Relaxed structures: Mn2Co4AlSn

In Mn2Co4AlSn, a fraction x of the Sn atoms was replaced by Si. Every composition used one cell of 16 atoms with 2 of these sites, and the atoms and the lattice relaxed.

Mn2Co4AlSn (C2/m), spin-polarized, relaxed in PBEsol:
{"group": "C2/m", "cell": {"a": 7.052, "b": 4.072, "c": 7.085, "beta": 109.36}, "sites": [["Al", "2a", 0, 0, 0], ["Co", "4i", 0.1211, 0, 0.3631], ["Co", "4i", 0.1279, 0.5, 0.8834], ["Mn", "4i", 0.2471, 0.5, 0.2412], ["Sn", "2d", 0, 0.5, 0.5]]}

Mn4Co8Al2SnSi (C2/m), spin-polarized, relaxed in HSE06 (doubtful):
{"group": "C2/m", "cell": {"a": 13.863, "b": 4.158, "c": 7.32, "beta": 99.29}, "sites": [["Al", "4i", 0.2441, 0.5, 0.73], ["Co", "4i", 0.0579, 0.5, 0.6752], ["Co", "4i", 0.0675, 0, 0.2053], ["Co", "4i", 0.1842, 0, 0.5596], ["Co", "4i", 0.1944, 0.5, 0.0645], ["Mn", "4i", 0.1199, 0, 0.8544], ["Mn", "4i", 0.1279, 0.5, 0.3875], ["Si", "2c", 0, 0, 0.5], ["Sn", "2b", 0, 0.5, 0]]}

Mn2Co4AlSi (C2/m), spin-polarized, relaxed in PBEsol:
{"group": "C2/m", "cell": {"a": 6.848, "b": 3.954, "c": 6.848, "beta": 109.47}, "sites": [["Al", "2a", 0, 0, 0], ["Co", "4i", 0.1223, 0.5, 0.8665], ["Co", "4i", 0.1275, 0, 0.3821], ["Mn", "4i", 0.249, 0.5, 0.247], ["Si", "2d", 0, 0.5, 0.5]]}

Mn2Co4AlSi (C2/m), spin-polarized, relaxed in HSE06:
{"group": "C2/m", "cell": {"a": 6.949, "b": 4.013, "c": 6.941, "beta": 109.39}, "sites": [["Al", "2a", 0, 0, 0], ["Co", "4i", 0.1221, 0.5, 0.8669], ["Co", "4i", 0.1269, 0, 0.381], ["Mn", "4i", 0.2498, 0.5, 0.2494], ["Si", "2d", 0, 0.5, 0.5]]}
